Relaxed structures from a DFT study of B on Si's site at the 30° Shockley partial in Si (Fd-3m)

They can include metastable forms and reference structures, such as a clean host or a free molecule. Learned potentials proposed many of the starting structures, and made any amorphous part.

The defect in the dipole's cell (BSi575, charge -1), relaxed in r2SCAN:
576
Lattice="20.5541 -18.8822 0.9265 19.5229 18.8822 -0.7957 0 0 15.3992" pbc="T T T"
Si 11.99 9.039 -0.324
Si 27.568 9.821 -0.262
Si 16.502 5.89 -0.153
Si 25.39 6.659 -0.178
Si 25.366 9.01 -0.184
Si 14.231 9.816 -0.205
Si 14.253 12.185 -0.185
Si 16.554 3.533 -0.087
Si 23.237 3.523 -0.077
Si 23.178 5.876 -0.126
Si 18.729 6.667 -0.124
Si 18.708 9.024 -0.139
Si 20.933 9.804 -0.134
Si 20.939 12.161 -0.104
Si 23.16 12.945 -0.13
Si 16.498 12.955 -0.116
Si 23.192 15.303 -0.064
Si 21.027 2.738 -0.049
Si 16.553 15.315 -0.043
Si 18.797 16.106 -0.016
Si 12.381 -0.411 0.14
Si 18.921 -0.397 0.08
Si 14.554 0.39 0.066
Si 21.127 0.384 0.058
Si 25.768 -2.732 0.231
Si 12.423 -2.779 0.266
Si 10.289 -6.037 0.437
Si 10.284 -3.728 0.437
Si 30.294 -3.357 0.356
Si 30.315 -5.77 0.472
Si 8.048 -6.729 0.557
Si 5.876 -2.775 0.673
Si 32.578 -2.703 0.821
Si 5.949 -0.393 0.851
Si 3.784 0.409 0.944
Si 39.542 -0.407 1.069
Si 37.35 0.397 1.122
Si 4.062 2.765 1.164
Si 6.331 3.533 1.243
Si 32.82 -0.369 1.29
Si 6.377 5.899 1.317
Si 33.112 3.605 1.438
Si 33.133 5.943 1.483
Si 8.626 6.657 1.514
Si 28.702 6.712 1.612
Si 28.688 9.05 1.635
Si 10.871 9.866 1.566
Si 9.185 -0.624 1.719
Si 10.951 2.696 1.68
Si 30.903 2.874 1.653
Si 13.136 5.884 1.677
Si 26.516 5.865 1.726
Si 15.356 9.034 1.734
Si 28.825 -0.367 1.849
Si 24.364 2.736 1.845
Si 13.175 3.52 1.76
Si 26.572 3.503 1.758
Si 19.847 5.879 1.81
Si 15.368 6.671 1.757
Si 22.065 6.659 1.799
Si 22.04 9.013 1.788
Si 17.59 9.81 1.783
Si 24.258 9.792 1.751
Si 24.255 12.142 1.777
Si 17.604 12.171 1.812
Si 19.835 12.952 1.83
Si 24.521 0.384 1.904
Si 17.685 2.744 1.861
Si 19.904 3.524 1.865
Si 19.884 15.31 1.902
Si 22.11 16.104 1.886
Si 15.6 -0.399 2.041
Si 22.304 -0.398 1.962
Si 11.247 0.369 2.037
Si 17.807 0.391 2.002
Si 17.96 -16.117 2.1
Si 20.186 -15.32 2.081
Si 20.185 -3.532 2.109
Si 15.727 -2.753 2.127
Si 22.404 -2.751 2.11
Si 20.238 -12.962 2.152
Si 15.82 -12.159 2.207
Si 22.469 -12.176 2.167
Si 15.823 -9.81 2.231
Si 22.489 -9.816 2.195
Si 18.039 -9.025 2.193
Si 24.721 -9.033 2.24
Si 18.019 -6.672 2.179
Si 24.715 -6.67 2.216
Si 13.571 -5.907 2.243
Si 20.237 -5.888 2.167
Si 13.528 -3.553 2.192
Si 26.913 -3.511 2.199
Si 26.945 -5.876 2.29
Si 9.169 -2.885 2.329
Si 29.137 -2.682 2.267
Si 30.88 0.611 2.255
Si 29.201 -9.84 2.395
Si 11.388 -9.069 2.35
Si 11.376 -6.731 2.372
Si 31.439 -6.625 2.437
Si 6.943 -5.96 2.503
Si 6.961 -3.62 2.548
Si 33.694 -5.893 2.656
Si 33.732 -3.529 2.727
Si 7.254 0.366 2.699
Si 36.004 -2.771 2.815
Si 2.71 -0.407 2.862
Si 0.518 0.398 2.916
Si 36.284 -0.417 3.044
Si 34.12 0.384 3.14
Si 7.476 2.708 3.151
Si 34.195 2.764 3.315
Si 32.028 6.712 3.428
Si 9.747 3.438 3.535
Si 29.794 3.711 3.549
Si 9.752 5.831 3.474
Si 29.788 6.019 3.549
Si 11.988 9.045 3.522
Si 11.986 6.66 3.572
Si 14.229 9.821 3.647
Si 27.585 9.803 3.589
Si 14.32 2.739 3.728
Si 27.657 2.758 3.706
Si 16.496 5.885 3.699
Si 23.19 5.874 3.72
Si 18.725 6.664 3.727
Si 25.405 6.653 3.663
Si 18.707 9.023 3.71
Si 25.374 9.007 3.662
Si 20.933 9.804 3.716
Si 14.246 12.191 3.67
Si 20.944 12.163 3.744
Si 23.168 12.946 3.719
Si 16.491 12.958 3.74
Si 27.712 0.392 3.79
Si 21.037 2.739 3.797
Si 16.548 3.527 3.766
Si 23.247 3.52 3.769
Si 16.539 15.318 3.817
Si 23.214 15.305 3.782
Si 18.782 16.106 3.841
Si 18.971 -0.394 3.913
Si 25.536 -0.395 3.897
Si 14.443 0.388 3.949
Si 21.18 0.386 3.887
Si 21.271 -16.116 3.999
Si 16.879 -15.316 4.05
Si 23.515 -15.321 4.023
Si 19.061 -2.749 4.024
Si 12.229 -0.428 4.047
Si 16.916 -12.959 4.114
Si 23.574 -12.961 4.095
Si 19.135 -12.172 4.086
Si 19.146 -9.815 4.114
Si 21.37 -9.031 4.117
Si 21.354 -6.674 4.101
Si 16.905 -5.891 4.105
Si 23.58 -5.894 4.126
Si 16.853 -3.538 4.051
Si 23.532 -3.538 4.058
Si 12.416 -2.775 4.123
Si 25.753 -2.743 4.091
Si 25.817 -12.184 4.159
Si 12.509 -9.838 4.247
Si 25.844 -9.816 4.179
Si 14.713 -9.03 4.166
Si 14.695 -6.681 4.156
Si 28.092 -6.651 4.242
Si 28.084 -9.032 4.294
Si 10.245 -5.918 4.294
Si 30.33 -5.828 4.338
Si 10.226 -3.556 4.301
Si 30.339 -3.441 4.264
Si 8.047 -6.731 4.41
Si 5.917 -2.794 4.515
Si 6.127 -0.43 4.639
Si 32.623 -2.731 4.655
Si 3.917 0.391 4.749
Si 30.926 0.608 4.71
Si 32.977 -0.402 5.035
Si 39.483 -0.407 4.963
Si 37.288 0.395 5.033
Si 4.08 2.756 5.004
Si 6.344 3.521 5.077
Si 6.384 5.89 5.159
Si 33.128 3.608 5.262
Si 33.138 5.945 5.33
Si 30.928 2.856 5.384
Si 8.63 6.651 5.361
Si 10.873 9.851 5.424
Si 10.923 2.683 5.544
Si 13.124 5.878 5.53
Si 28.702 6.71 5.516
Si 28.69 9.048 5.51
Si 13.159 3.507 5.614
Si 26.552 3.533 5.638
Si 26.505 5.886 5.595
Si 15.361 6.664 5.607
Si 22.07 6.657 5.645
Si 15.353 9.028 5.582
Si 22.041 9.01 5.635
Si 17.588 9.806 5.632
Si 24.26 9.783 5.6
Si 24.252 12.135 5.63
Si 28.977 -0.358 5.68
Si 17.692 2.745 5.707
Si 24.352 2.741 5.708
Si 19.91 3.523 5.713
Si 19.851 5.878 5.656
Si 17.607 12.167 5.659
Si 19.838 12.951 5.676
Si 19.89 15.31 5.745
Si 22.119 16.105 5.726
Si 15.642 -0.399 5.845
Si 17.842 0.392 5.822
Si 24.457 0.388 5.825
Si 20.177 -15.32 5.939
Si 22.259 -0.401 5.85
Si 17.948 -16.118 5.961
Si 20.233 -12.962 6.006
Si 22.464 -12.173 6.021
Si 22.487 -9.813 6.046
Si 18.038 -9.026 6.044
Si 18.016 -6.673 6.033
Si 20.233 -5.89 6.02
Si 13.536 -3.557 6.041
Si 20.181 -3.535 5.962
Si 15.734 -2.754 5.968
Si 22.397 -2.754 5.965
Si 11.09 0.35 5.987
Si 15.824 -12.158 6.053
Si 15.823 -9.809 6.082
Si 24.721 -9.031 6.093
Si 24.717 -6.667 6.067
Si 13.577 -5.91 6.086
Si 26.95 -5.874 6.14
Si 26.918 -3.506 6.054
Si 29.155 -2.688 6.118
Si 29.2 -9.847 6.246
Si 11.389 -9.072 6.177
Si 11.38 -6.735 6.174
Si 31.441 -6.649 6.309
Si 9.143 -2.875 6.307
Si 6.937 -5.964 6.357
Si 6.943 -3.625 6.426
Si 33.687 -5.892 6.518
Si 33.722 -3.523 6.603
Si 35.986 -2.763 6.679
Si 2.769 -0.406 6.662
Si 0.573 0.397 6.731
Si 7.09 0.394 6.652
Si 36.132 -0.399 6.945
Si 9.141 -0.621 6.961
Si 7.447 2.726 7.021
Si 33.918 0.417 7.063
Si 34.148 2.778 7.177
Si 9.745 5.835 7.329
Si 32.028 6.709 7.278
Si 9.732 3.445 7.391
Si 29.857 3.521 7.404
Si 29.834 5.886 7.397
Si 11.982 6.659 7.428
Si 11.988 9.041 7.381
Si 27.57 9.817 7.439
Si 16.502 5.89 7.546
Si 25.394 6.651 7.532
Si 25.368 9.004 7.519
Si 14.231 9.816 7.496
Si 14.253 12.183 7.519
Si 27.855 0.409 7.649
Si 14.333 2.739 7.572
Si 27.662 2.752 7.562
Si 16.555 3.533 7.612
Si 23.238 3.523 7.63
Si 23.18 5.875 7.575
Si 18.729 6.666 7.575
Si 18.708 9.023 7.56
Si 20.933 9.803 7.565
Si 20.939 12.16 7.594
Si 23.16 12.943 7.568
Si 16.496 12.956 7.585
Si 23.192 15.301 7.635
Si 25.642 -0.396 7.729
Si 21.029 2.737 7.653
Si 16.551 15.316 7.661
Si 18.795 16.106 7.686
Si 21.284 -16.117 7.843
Si 12.382 -0.411 7.839
Si 18.93 -0.397 7.782
Si 14.555 0.391 7.765
Si 21.14 0.384 7.764
Si 16.853 -15.322 7.906
Si 23.526 -15.324 7.864
Si 23.579 -12.964 7.94
Si 19.128 -12.176 7.939
Si 16.844 -3.537 7.903
Si 23.536 -3.534 7.909
Si 19.053 -2.751 7.876
Si 25.763 -2.746 7.948
Si 16.905 -12.964 7.967
Si 25.822 -12.191 8.004
Si 19.145 -9.818 7.965
Si 25.845 -9.821 8.028
Si 14.707 -9.036 8.018
Si 21.369 -9.032 7.969
Si 14.684 -6.685 8.01
Si 21.357 -6.674 7.951
Si 16.895 -5.892 7.957
Si 23.583 -5.892 7.977
Si 12.423 -2.779 7.965
Si 12.493 -9.826 8.098
Si 28.083 -9.035 8.144
Si 28.086 -6.654 8.098
Si 10.289 -6.038 8.137
Si 10.285 -3.729 8.137
Si 30.322 -3.437 8.13
Si 30.321 -5.827 8.196
Si 8.049 -6.732 8.257
Si 5.876 -2.775 8.372
Si 32.59 -2.71 8.53
Si 5.95 -0.393 8.55
Si 3.785 0.409 8.643
Si 39.531 -0.407 8.776
Si 37.334 0.394 8.837
Si 4.062 2.764 8.864
Si 6.331 3.532 8.943
Si 32.782 -0.371 9.008
Si 6.376 5.898 9.018
Si 33.101 3.596 9.146
Si 33.128 5.936 9.186
Si 8.626 6.654 9.216
Si 28.705 6.704 9.318
Si 28.69 9.044 9.335
Si 10.871 9.86 9.279
Si 9.186 -0.624 9.417
Si 10.951 2.696 9.379
Si 30.899 2.839 9.388
Si 13.136 5.884 9.378
Si 26.516 5.865 9.448
Si 15.356 9.033 9.434
Si 13.175 3.52 9.459
Si 26.572 3.505 9.515
Si 19.847 5.879 9.509
Si 15.368 6.671 9.456
Si 22.065 6.659 9.5
Si 22.04 9.012 9.487
Si 17.59 9.81 9.482
Si 24.257 9.793 9.45
Si 24.255 12.143 9.475
Si 17.605 12.17 9.512
Si 19.836 12.952 9.529
Si 17.685 2.744 9.561
Si 24.364 2.737 9.555
Si 19.904 3.524 9.566
Si 19.884 15.31 9.602
Si 22.111 16.104 9.584
Si 15.601 -0.399 9.739
Si 22.303 -0.399 9.684
Si 28.801 -0.377 9.693
Si 11.247 0.369 9.735
Si 17.808 0.391 9.701
Si 24.518 0.387 9.658
Si 17.955 -16.118 9.803
Si 20.183 -15.322 9.782
Si 20.183 -3.534 9.81
Si 15.727 -2.754 9.826
Si 22.401 -2.752 9.815
Si 20.236 -12.964 9.853
Si 15.816 -12.164 9.909
Si 22.466 -12.179 9.868
Si 15.82 -9.814 9.932
Si 22.486 -9.819 9.896
Si 18.036 -9.028 9.893
Si 24.718 -9.037 9.942
Si 18.018 -6.674 9.879
Si 24.709 -6.675 9.919
Si 13.571 -5.908 9.943
Si 20.235 -5.889 9.868
Si 13.529 -3.554 9.892
Si 26.903 -3.521 9.917
Si 26.939 -5.883 9.996
Si 9.17 -2.885 10.028
Si 29.128 -2.701 9.989
Si 29.2 -9.843 10.1
Si 11.388 -9.071 10.052
Si 11.376 -6.732 10.073
Si 30.859 0.587 10.057
Si 31.439 -6.634 10.168
Si 6.943 -5.959 10.201
Si 6.961 -3.62 10.247
Si 33.694 -5.896 10.361
Si 33.733 -3.532 10.44
Si 7.255 0.366 10.398
Si 36.002 -2.771 10.52
Si 2.711 -0.408 10.561
Si 0.519 0.398 10.615
Si 36.249 -0.415 10.759
Si 34.071 0.377 10.867
Si 7.477 2.708 10.851
Si 34.189 2.756 11.019
Si 32.023 6.707 11.131
Si 9.748 3.436 11.235
Si 9.753 5.829 11.175
Si 11.99 9.04 11.229
Si 29.786 3.697 11.272
Si 29.787 6.007 11.254
Si 11.987 6.657 11.275
Si 14.23 9.82 11.348
Si 27.584 9.805 11.286
Si 14.32 2.738 11.426
Si 27.674 2.689 11.441
Si 16.496 5.885 11.398
Si 23.188 5.875 11.422
Si 18.724 6.664 11.426
Si 25.4 6.664 11.372
Si 18.707 9.022 11.409
Si 25.371 9.015 11.364
Si 20.932 9.805 11.415
Si 14.248 12.19 11.373
Si 20.945 12.163 11.442
Si 23.168 12.947 11.416
Si 16.493 12.957 11.439
Si 21.035 2.74 11.5
Si 16.547 3.527 11.465
Si 23.246 3.521 11.477
Si 16.542 15.316 11.518
Si 23.214 15.306 11.48
Si 18.783 16.106 11.541
Si 18.964 -0.395 11.617
Si 25.587 -0.388 11.635
Si 14.442 0.387 11.647
Si 21.171 0.386 11.597
Si 21.272 -16.116 11.699
Si 23.515 -15.321 11.723
Si 19.059 -2.75 11.725
Si 12.228 -0.428 11.746
Si 27.813 0.307 11.732
Si 16.873 -15.32 11.752
Si 16.912 -12.964 11.816
Si 23.575 -12.96 11.796
Si 19.132 -12.174 11.787
Si 19.145 -9.817 11.815
Si 21.369 -9.032 11.818
Si 21.353 -6.676 11.802
Si 16.903 -5.893 11.805
Si 23.578 -5.893 11.829
Si 16.851 -3.539 11.751
Si 23.529 -3.538 11.76
Si 12.416 -2.775 11.823
Si 25.744 -2.739 11.806
Si 25.817 -12.183 11.86
Si 12.508 -9.842 11.948
Si 25.845 -9.814 11.881
Si 14.711 -9.033 11.866
Si 14.694 -6.683 11.856
Si 28.092 -6.649 11.949
Si 28.083 -9.029 11.996
Si 10.245 -5.917 11.994
Si 10.225 -3.555 12
Si 30.315 -3.407 12.001
Si 8.046 -6.73 12.108
Si 30.318 -5.803 12.055
Si 5.917 -2.793 12.214
Si 6.129 -0.43 12.337
Si 32.61 -2.724 12.357
Si 3.921 0.391 12.446
Si 30.72 0.507 12.574
Si 39.484 -0.408 12.66
Si 37.29 0.395 12.728
Si 4.082 2.756 12.703
Si 32.875 -0.385 12.753
Si 6.345 3.522 12.776
Si 6.385 5.891 12.859
Si 33.106 3.583 12.962
Si 33.127 5.926 13.029
Si 30.91 2.801 13.093
Si 8.631 6.652 13.061
Si 10.872 9.857 13.125
Si 10.923 2.682 13.244
Si 13.126 5.874 13.231
Si 28.698 6.718 13.212
Si 28.688 9.053 13.208
Si 13.159 3.505 13.314
Si 26.561 3.532 13.336
Si 26.505 5.884 13.293
Si 15.362 6.663 13.306
Si 22.067 6.659 13.345
Si 15.354 9.027 13.282
Si 22.039 9.012 13.335
Si 17.59 9.806 13.331
Si 24.256 9.79 13.3
Si 24.251 12.14 13.33
B 28.965 -0.351 13.365
Si 17.689 2.745 13.407
Si 24.36 2.735 13.409
Si 19.906 3.525 13.413
Si 19.849 5.88 13.356
Si 17.609 12.166 13.358
Si 19.84 12.951 13.376
Si 19.892 15.309 13.444
Si 22.121 16.105 13.425
Si 15.636 -0.399 13.545
Si 17.834 0.392 13.522
Si 24.457 0.38 13.533
Si 20.179 -15.318 13.638
Si 22.258 -0.402 13.554
Si 17.95 -16.117 13.66
Si 20.236 -12.959 13.705
Si 22.467 -12.168 13.72
Si 22.493 -9.806 13.746
Si 18.034 -9.03 13.744
Si 18.014 -6.676 13.733
Si 20.231 -5.892 13.72
Si 13.535 -3.556 13.74
Si 20.178 -3.537 13.663
Si 26.961 -3.457 13.747
Si 15.732 -2.754 13.668
Si 22.394 -2.754 13.667
Si 29.123 -2.41 13.746
Si 11.09 0.349 13.687
Si 15.814 -12.167 13.753
Si 15.819 -9.816 13.781
Si 24.728 -9.016 13.792
Si 24.732 -6.648 13.767
Si 13.576 -5.91 13.785
Si 26.967 -5.835 13.838
Si 29.202 -9.845 13.947
Si 11.388 -9.071 13.876
Si 11.38 -6.734 13.873
Si 31.438 -6.64 14.009
Si 9.143 -2.874 14.007
Si 6.937 -5.962 14.056
Si 6.943 -3.624 14.126
Si 33.686 -5.886 14.216
Si 33.719 -3.517 14.299
Si 35.986 -2.763 14.376
Si 2.774 -0.406 14.358
Si 0.58 0.398 14.424
Si 7.089 0.394 14.352
Si 36.137 -0.4 14.635
Si 9.141 -0.621 14.662
Si 33.924 0.415 14.738
Si 7.447 2.725 14.721
Si 34.153 2.775 14.87
Si 9.745 5.835 15.028
Si 32.027 6.711 14.975
Si 27.983 0.334 15.095
Si 9.732 3.445 15.091
Si 29.848 3.544 15.079
Si 29.83 5.901 15.092
Si 11.983 6.657 15.126
Si 27.684 2.692 15.225
Si 14.333 2.739 15.273
Si 25.718 -0.382 15.396
Si 21.287 -16.115 15.541
Si 16.855 -15.321 15.604
Si 23.528 -15.322 15.562
Si 23.582 -12.961 15.638
Si 19.128 -12.174 15.638
Si 21.36 -6.671 15.649
Si 16.843 -3.537 15.603
Si 23.544 -3.528 15.606
Si 19.051 -2.751 15.576
Si 16.906 -12.963 15.665
Si 25.825 -12.185 15.703
Si 19.147 -9.817 15.664
Si 25.85 -9.814 15.726
Si 14.707 -9.035 15.716
Si 21.371 -9.029 15.667
Si 14.684 -6.685 15.709
Si 16.894 -5.892 15.656
Si 23.587 -5.885 15.674
Si 12.494 -9.824 15.796
Si 28.087 -9.022 15.841
Si 28.095 -6.637 15.789
